Relaxed structures: In0.4375Ga0.5625As/Al0.5Ga0.5As0.6875Sb0.3125 on GaAs(001)

Each layer is strained to the substrate's lattice, and an alloy is one quasirandom cell.

Bulk Al0.5Ga0.5As0.6875Sb0.3125, strained in its (001) plane (8 Al, 11 As, 8 Ga and 5 Sb atoms), relaxed in r2SCAN+rVV10:
32
Lattice="7.9917 0 0 0 7.9917 0 0 0 11.9039" pbc="T T T"
Al 3.976 0.004 0.781
Al 0.015 0.103 0.846
Ga 3.99 3.993 0.791
Al 0.003 3.897 0.854
As 2.004 0.036 2.243
As 5.986 0.028 2.238
As 2.003 3.963 2.235
As 5.987 3.961 2.229
Ga 1.937 5.991 3.597
Ga 6.069 5.971 3.618
Ga 2.016 2.005 3.703
Al 5.983 2.014 3.712
As 0.015 2.023 5.122
As 3.987 2.029 5.129
As 0.024 5.964 5.102
Sb 3.987 5.98 5.153
Al 0.012 7.983 6.488
Ga 3.999 0.121 6.594
Ga 0.081 3.998 6.608
Ga 3.904 3.89 6.682
Sb 1.989 0.028 8.177
Sb 6.017 0.04 8.171
As 1.988 3.944 8.178
Sb 5.998 3.961 8.177
Ga 2.084 5.897 9.65
Al 1.99 2.084 9.781
Al 5.868 5.997 9.761
Al 6.011 2.001 9.878
As 0.029 2.011 11.249
As 3.976 2.009 11.245
Sb 0.02 5.985 11.222
As 3.953 5.982 11.248

A superlattice of the two layers (12 Al, 42 As, 26 Ga, 10 In and 6 Sb atoms), relaxed in r2SCAN:
96
Lattice="7.9917 0 0 0 7.9917 0 0 0 35.9308" pbc="T T T"
In 7.959 4.009 0.674
In 7.963 7.979 0.683
Ga 4.01 0.058 0.821
Ga 4.013 3.936 0.769
As 2.068 4.061 2.205
As 2.049 7.926 2.248
As 5.931 0.024 2.331
As 5.908 3.978 2.292
Ga 2.042 5.975 3.708
Ga 5.948 5.98 3.714
In 2.01 2.016 3.792
Ga 5.957 2.019 3.765
As 7.989 5.913 5.085
As 3.998 5.992 5.202
As 4.099 1.994 5.335
As 7.868 2.091 5.253
Ga 4.021 4.033 6.684
Ga 7.943 4.052 6.687
In 7.954 7.947 6.716
Ga 4.037 7.95 6.693
As 2.001 4.005 8.049
As 2.115 0.001 8.153
As 5.965 4.104 8.173
As 5.877 7.889 8.276
In 2.08 2.032 9.755
In 5.933 2.027 9.763
In 2.065 5.968 9.756
Ga 5.928 5.969 9.757
As 7.888 5.986 11.164
As 0.013 2.002 11.289
As 4.103 5.967 11.398
As 4.006 2.015 11.529
Ga 4.04 4.034 12.915
In 7.957 4.036 12.866
Ga 4.04 7.946 12.877
In 7.955 7.947 12.852
As 2.092 7.867 14.333
As 2.086 4.113 14.357
As 5.915 4.001 14.48
As 5.907 7.983 14.461
In 2.04 1.987 15.836
Ga 5.944 1.993 15.884
Ga 2.041 5.997 15.892
Ga 5.969 5.996 15.903
As 7.905 1.988 17.329
As 0.01 6.003 17.297
As 4.077 1.985 17.445
As 4.004 6.002 17.376
Al 7.981 3.992 18.719
Al 7.969 0.005 18.752
Ga 4.016 4.011 18.81
Al 4.027 7.973 18.841
As 1.971 0.017 20.182
As 1.97 3.977 20.168
As 6.035 3.99 20.206
As 6.032 7.987 20.265
Ga 1.987 2.003 21.643
Ga 1.928 5.987 21.57
Ga 6.089 5.957 21.648
Al 6.017 2.023 21.681
As 0.024 2.024 23.121
As 3.983 2.032 23.073
As 0.043 5.961 23.118
Sb 3.978 5.977 23.141
Al 0.017 7.986 24.493
Ga 3.996 0.131 24.576
Ga 0.088 3.994 24.615
Ga 3.899 3.881 24.667
Sb 1.993 0.032 26.183
Sb 6.015 0.043 26.173
As 1.992 3.94 26.184
Sb 5.994 3.959 26.178
Ga 2.078 5.894 27.661
Al 1.984 2.087 27.793
Al 5.873 5.996 27.773
Al 6.018 2.003 27.891
As 3.972 2.014 29.244
As 0.033 2.021 29.282
Sb 0.021 5.979 29.264
As 3.95 5.978 29.253
Al 3.961 0.009 30.674
Ga 3.987 3.989 30.709
Al 0.027 0.112 30.789
Al 0.004 3.892 30.826
As 5.956 0.05 32.123
As 2.031 0.045 32.191
As 5.956 3.948 32.178
As 2.03 3.956 32.203
Ga 6.029 6.008 33.5
Ga 1.964 6 33.558
Ga 2.069 1.996 33.698
Al 5.926 1.983 33.662
As 7.969 5.999 34.936
As 7.98 1.994 34.977
Sb 4.023 6.009 35.147
As 4.009 1.983 35.228
